Relaxed structures: P63/mmc Nb2AlC(0001) on Pnma MoO3(100)

7 cells of Nb2AlC(0001) on 4 of MoO3(100), with [1-540] along [001]; the film is strained by +3.9% and −4.8% in the plane and +0.6% along its normal. The learned potential PET-MAD placed the film on the substrate, for up to three pairs of terminations. DFT then relaxed up to 6 Å on each side of the interface, with the rest of the substrate held and the rest of the film rigid, and the same atoms of each slab alone.

The interface (14 Al, 14 C, 24 Mo, 28 Nb and 72 O atoms), relaxed in r2SCAN+rVV10:
152
Lattice="0 7.8029 0 -7.3737 -3.9015 0 0 0 46.08" pbc="T T F"
O -6.455 0.112 6.642
O -2.768 0.112 6.642
O -6.455 4.014 6.642
O -2.768 4.014 6.642
Mo -6.454 0.282 8.299
Mo -2.768 0.282 8.299
Mo -6.454 4.184 8.299
Mo -2.768 4.184 8.299
O -6.456 -1.886 8.515
O -6.456 2.015 8.515
O -2.769 2.015 8.515
O -2.769 5.917 8.515
O -4.612 -0.015 8.84
O -0.925 -0.015 8.84
O -4.612 3.886 8.84
O -0.925 3.886 8.84
O -6.456 0.001 10.677
O -2.769 0.001 10.677
O -6.456 3.903 10.677
O -2.769 3.903 10.677
O -4.614 -2.022 10.976
O -4.614 1.88 10.976
O -0.927 1.88 10.976
O -0.927 5.781 10.976
Mo -4.61 -0.292 11.204
Mo -0.923 -0.292 11.204
Mo -4.61 3.609 11.204
Mo -0.923 3.609 11.204
O -4.609 -0.134 12.869
O -0.922 -0.134 12.869
O -4.609 3.767 12.869
O -0.922 3.767 12.869
O -6.452 -2.085 13.464
O -6.452 1.817 13.464
O -2.765 1.817 13.464
O -2.765 5.718 13.464
Mo -6.452 -2.25 15.13
Mo -6.452 1.651 15.13
Mo -2.765 1.651 15.13
Mo -2.765 5.553 15.13
O -6.452 -0.082 15.352
O -2.765 -0.082 15.352
O -6.452 3.819 15.352
O -2.765 3.819 15.352
O -4.609 -1.951 15.66
O -4.609 1.95 15.66
O -0.922 1.95 15.66
O -0.922 5.852 15.66
O -6.452 -1.95 17.481
O -6.452 1.951 17.481
O -2.765 1.951 17.481
O -2.765 5.852 17.481
O -4.609 0.082 17.789
O -0.922 0.082 17.789
O -4.609 3.984 17.789
O -0.922 3.984 17.789
Mo -4.609 -1.651 18.011
Mo -4.609 2.25 18.011
Mo -0.922 2.25 18.011
Mo -0.922 6.152 18.011
O -4.609 -1.817 19.677
O -4.609 2.085 19.677
O -0.922 2.085 19.677
O -0.922 5.986 19.677
O -6.452 0.134 20.272
O -2.765 0.134 20.272
O -6.452 4.035 20.272
O -2.765 4.035 20.272
Mo -6.403 0.097 21.928
Mo -2.724 0.054 21.928
Mo -6.501 3.961 21.944
Mo -2.81 3.959 21.927
O -6.455 2.11 22.147
O -6.436 -1.746 22.188
O -2.713 2.137 22.183
O -2.83 6.025 22.186
O -0.962 0.113 22.646
O -4.628 4.01 22.585
O -0.92 4.154 22.564
O -4.531 0.297 22.655
O -6.423 3.948 24.327
O -6.442 0.274 24.441
O -2.811 4.047 24.418
O -4.637 -1.735 24.456
Mo -0.914 3.947 24.542
O -0.906 2.17 24.56
Mo -4.585 0.106 24.706
Mo -4.636 4.247 24.718
O -2.741 0.197 25.073
Mo -0.82 0.26 25.129
O -0.898 6.033 25.374
O -4.644 2.078 25.662
O -7.246 -2.534 26.605
O -5.188 -0.32 26.639
O -1.071 3.931 26.591
O -4.218 4.654 26.613
Nb -0.7 5.945 27.341
Nb -4.84 1.52 27.589
Nb -1.653 0.785 27.733
Nb -6.961 -0.835 27.829
Nb -2.746 3.639 27.826
Nb -5.97 4.193 27.837
Nb -3.818 -1.395 27.85
C -6.588 0.923 28.883
C -5.532 -1.924 29.043
C -3.48 0.348 28.963
C -1.346 2.501 29.017
C -4.496 3.081 29.027
C -2.353 5.304 28.966
C -0.336 7.52 28.971
Nb -7.313 -2.463 30.24
Nb -2.024 -0.804 30.208
Nb -5.183 -0.202 30.227
Nb -3.085 1.991 30.232
Nb -6.254 2.527 30.209
Nb -0.954 4.258 30.198
Nb -4.155 4.769 30.256
Al -3.757 -1.289 32.483
Al -6.917 -0.732 32.483
Al -1.65 0.94 32.483
Al -4.811 1.498 32.483
Al -2.704 3.727 32.483
Al -5.864 4.285 32.483
Al -0.597 5.957 32.483
Nb -7.283 -2.423 34.726
Nb -2.016 -0.751 34.726
Nb -5.176 -0.194 34.726
Nb -3.069 2.035 34.726
Nb -6.229 2.593 34.726
Nb -0.963 4.265 34.726
Nb -4.123 4.822 34.726
C -5.535 -1.885 35.986
C -3.428 0.344 35.986
C -6.588 0.901 35.986
C -1.321 2.573 35.986
C -4.482 3.131 35.986
C -2.375 5.36 35.986
C -0.268 7.59 35.986
Nb -3.79 -1.347 37.229
Nb -6.95 -0.79 37.229
Nb -1.683 0.882 37.229
Nb -4.843 1.439 37.229
Nb -2.737 3.669 37.229
Nb -5.897 4.226 37.229
Nb -0.63 5.898 37.229
Al -7.311 -2.491 39.458
Al -2.044 -0.819 39.458
Al -5.205 -0.262 39.458
Al -3.098 1.968 39.458
Al -6.258 2.525 39.458
Al -0.991 4.197 39.458
Al -4.151 4.754 39.458

The strained slab of P63/mmc Nb2AlC(0001) alone (14 Al, 14 C and 28 Nb atoms), relaxed in r2SCAN+rVV10:
56
Lattice="0 7.8029 0 -7.3737 -3.9015 0 0 0 25.6" pbc="T T F"
Nb -3.806 -1.701 6.959
Nb -6.966 -1.144 6.959
Nb -1.699 0.528 6.959
Nb -4.859 1.086 6.959
Nb -2.752 3.315 6.959
Nb -5.912 3.872 6.959
Nb -0.645 5.545 6.959
C -5.551 -2.251 8.153
C -3.444 -0.021 8.153
C -6.604 0.536 8.153
C -1.337 2.208 8.153
C -4.497 2.765 8.153
C -2.391 4.995 8.153
C -0.284 7.224 8.153
Nb -7.295 -2.802 9.417
Nb -5.188 -0.572 9.417
Nb -3.081 1.657 9.417
Nb -6.242 2.215 9.417
Nb -0.975 3.887 9.417
Nb -4.135 4.444 9.417
Nb -2.028 6.673 9.417
Al -3.747 -1.613 11.662
Al -6.907 -1.055 11.662
Al -1.64 0.617 11.662
Al -4.8 1.174 11.662
Al -2.694 3.403 11.662
Al -5.854 3.961 11.662
Al -0.587 5.633 11.662
Nb -7.273 -2.747 13.904
Nb -5.166 -0.518 13.904
Nb -3.059 1.712 13.904
Nb -6.219 2.269 13.904
Nb -0.952 3.941 13.904
Nb -4.112 4.498 13.904
Nb -2.006 6.728 13.904
C -5.525 -2.209 15.165
C -3.418 0.02 15.165
C -6.578 0.578 15.165
C -1.311 2.25 15.165
C -4.471 2.807 15.165
C -2.365 5.036 15.165
C -0.258 7.266 15.165
Nb -3.78 -1.671 16.407
Nb -6.94 -1.114 16.407
Nb -1.673 0.558 16.407
Nb -4.833 1.115 16.407
Nb -2.727 3.345 16.407
Nb -5.887 3.902 16.407
Nb -0.62 5.574 16.407
Al -7.301 -2.815 18.637
Al -5.194 -0.586 18.637
Al -3.087 1.644 18.637
Al -6.248 2.201 18.637
Al -0.981 3.873 18.637
Al -4.141 4.431 18.637
Al -2.034 6.66 18.637

The interface (14 Al, 14 C, 24 Mo, 28 Nb and 72 O atoms), relaxed in r2SCAN+rVV10:
152
Lattice="0 7.8029 0 -7.3737 -3.9015 0 0 0 46.08" pbc="T T F"
O -6.455 0.112 6.688
O -2.768 0.112 6.688
O -6.455 4.014 6.688
O -2.768 4.014 6.688
Mo -6.454 0.282 8.344
Mo -2.768 0.282 8.344
Mo -6.454 4.184 8.344
Mo -2.768 4.184 8.344
O -6.456 -1.886 8.56
O -6.456 2.015 8.56
O -2.769 2.015 8.56
O -2.769 5.917 8.56
O -4.612 -0.015 8.885
O -0.925 -0.015 8.885
O -4.612 3.886 8.885
O -0.925 3.886 8.885
O -6.456 0.001 10.722
O -2.769 0.001 10.722
O -6.456 3.903 10.722
O -2.769 3.903 10.722
O -4.614 -2.022 11.022
O -4.614 1.88 11.022
O -0.927 1.88 11.022
O -0.927 5.781 11.022
Mo -4.61 -0.292 11.25
Mo -0.923 -0.292 11.25
Mo -4.61 3.609 11.25
Mo -0.923 3.609 11.25
O -4.609 -0.134 12.914
O -0.922 -0.134 12.914
O -4.609 3.767 12.914
O -0.922 3.767 12.914
O -6.452 -2.085 13.509
O -6.452 1.817 13.509
O -2.765 1.817 13.509
O -2.765 5.718 13.509
Mo -6.452 -2.25 15.175
Mo -6.452 1.651 15.175
Mo -2.765 1.651 15.175
Mo -2.765 5.553 15.175
O -6.452 -0.082 15.398
O -2.765 -0.082 15.398
O -6.452 3.819 15.398
O -2.765 3.819 15.398
O -4.609 -1.951 15.706
O -4.609 1.95 15.706
O -0.922 1.95 15.706
O -0.922 5.852 15.706
O -6.452 -1.95 17.526
O -6.452 1.951 17.526
O -2.765 1.951 17.526
O -2.765 5.852 17.526
O -4.609 0.082 17.834
O -0.922 0.082 17.834
O -4.609 3.984 17.834
O -0.922 3.984 17.834
Mo -4.609 -1.651 18.057
Mo -4.609 2.25 18.057
Mo -0.922 2.25 18.057
Mo -0.922 6.152 18.057
O -4.609 -1.817 19.723
O -4.609 2.085 19.723
O -0.922 2.085 19.723
O -0.922 5.986 19.723
O -6.452 0.134 20.317
O -2.765 0.134 20.317
O -6.452 4.035 20.317
O -2.765 4.035 20.317
Mo -6.46 0.157 21.981
Mo -2.772 0.229 21.966
Mo -6.436 4.054 21.981
Mo -2.747 4.145 21.978
O -6.458 -1.825 22.217
O -6.46 2.061 22.215
O -2.735 2.065 22.212
O -2.768 5.99 22.221
O -0.955 0.063 22.677
O -4.599 0.194 22.722
O -4.544 4.03 22.678
O -0.956 4.034 22.773
O -6.382 4.001 24.366
O -4.458 -1.784 24.62
O -6.548 0.087 24.61
Mo -0.887 -0.091 24.683
Mo -4.656 0.29 24.739
O -1.036 2.01 24.737
Mo -1.074 3.802 24.749
Mo -4.49 4.226 24.698
O -2.753 0.118 24.834
O -0.986 5.904 24.902
O -4.591 2.105 24.951
O -2.795 4.002 25.784
O -5.111 4.585 26.628
O -0.451 0.075 26.713
O -5.04 -0.023 26.905
O -0.74 3.374 27.169
Al -2.662 3.929 27.582
Al -4.793 -1.786 27.684
Al -6.079 3.496 27.664
Al -6.703 0.56 27.757
Al -3.756 1.11 27.842
Al -0.593 1.612 27.758
Al -1.551 6.787 27.791
Nb -3.046 5.654 29.842
Nb -7.248 2.291 29.914
Nb -4.094 2.891 29.885
Nb -6.242 -2.672 29.959
Nb -2.017 0.654 29.957
Nb -0.939 3.443 30.017
Nb -5.158 0.055 30.105
C -3.377 -0.455 31.224
C -0.254 0.108 31.197
C -5.501 1.804 31.209
C -2.376 2.36 31.209
C -4.458 4.584 31.172
C -1.305 5.143 31.201
C -6.6 -1.004 31.267
Nb -5.872 3.492 32.448
Nb -1.661 6.832 32.448
Nb -4.803 -1.535 32.47
Nb -6.934 0.72 32.484
Nb -3.752 1.275 32.471
Nb -0.615 1.813 32.474
Nb -2.726 4.065 32.452
Al -6.262 -2.583 34.711
Al -5.209 0.203 34.711
Al -2.049 0.761 34.711
Al -7.316 2.433 34.711
Al -4.155 2.99 34.711
Al -0.995 3.548 34.711
Al -3.102 5.777 34.711
Nb -4.836 -1.495 36.956
Nb -6.943 0.735 36.956
Nb -3.783 1.292 36.956
Nb -0.623 1.849 36.956
Nb -5.889 3.521 36.956
Nb -2.729 4.079 36.956
Nb -1.676 6.865 36.956
C -6.581 -0.958 38.227
C -3.421 -0.401 38.227
C -0.261 0.156 38.227
C -5.528 1.828 38.227
C -2.368 2.386 38.227
C -4.475 4.615 38.227
C -1.314 5.172 38.227
Nb -6.219 -2.652 39.409
Nb -5.166 0.135 39.409
Nb -2.006 0.692 39.409
Nb -7.273 2.364 39.409
Nb -4.112 2.921 39.409
Nb -0.952 3.479 39.409
Nb -3.059 5.708 39.409

The strained slab of P63/mmc Nb2AlC(0001) alone (14 Al, 14 C and 28 Nb atoms), relaxed in r2SCAN+rVV10:
56
Lattice="0 7.8029 0 -7.3737 -3.9015 0 0 0 25.6" pbc="T T F"
Al -4.72 -1.766 6.967
Al -6.827 0.464 6.967
Al -3.666 1.021 6.967
Al -0.506 1.579 6.967
Al -5.773 3.251 6.967
Al -2.612 3.808 6.967
Al -1.559 6.595 6.967
Nb -6.171 -2.849 9.187
Nb -5.118 -0.062 9.186
Nb -1.958 0.495 9.187
Nb -7.225 2.167 9.187
Nb -4.064 2.725 9.187
Nb -0.904 3.282 9.187
Nb -3.011 5.511 9.187
C -6.532 -1.137 10.443
C -3.372 -0.58 10.443
C -0.212 -0.023 10.443
C -5.479 1.649 10.443
C -2.318 2.207 10.443
C -4.425 4.436 10.443
C -1.265 4.993 10.443
Nb -4.782 -1.664 11.701
Nb -6.889 0.566 11.701
Nb -3.729 1.123 11.701
Nb -0.569 1.68 11.701
Nb -5.836 3.352 11.701
Nb -2.676 3.91 11.701
Nb -1.622 6.697 11.701
Al -6.225 -2.73 13.937
Al -5.171 0.056 13.937
Al -2.011 0.614 13.937
Al -7.278 2.286 13.937
Al -4.118 2.843 13.937
Al -0.958 3.401 13.937
Al -3.064 5.63 13.937
Nb -4.798 -1.642 16.183
Nb -6.905 0.588 16.183
Nb -3.745 1.145 16.183
Nb -0.585 1.702 16.183
Nb -5.852 3.374 16.183
Nb -2.692 3.932 16.183
Nb -1.638 6.718 16.183
C -6.544 -1.105 17.454
C -3.384 -0.548 17.454
C -0.224 0.009 17.454
C -5.49 1.681 17.454
C -2.33 2.239 17.454
C -4.437 4.468 17.454
C -1.277 5.025 17.454
Nb -6.182 -2.799 18.635
Nb -5.128 -0.012 18.635
Nb -1.968 0.545 18.635
Nb -7.235 2.217 18.635
Nb -4.075 2.774 18.635
Nb -0.915 3.332 18.635
Nb -3.022 5.561 18.635
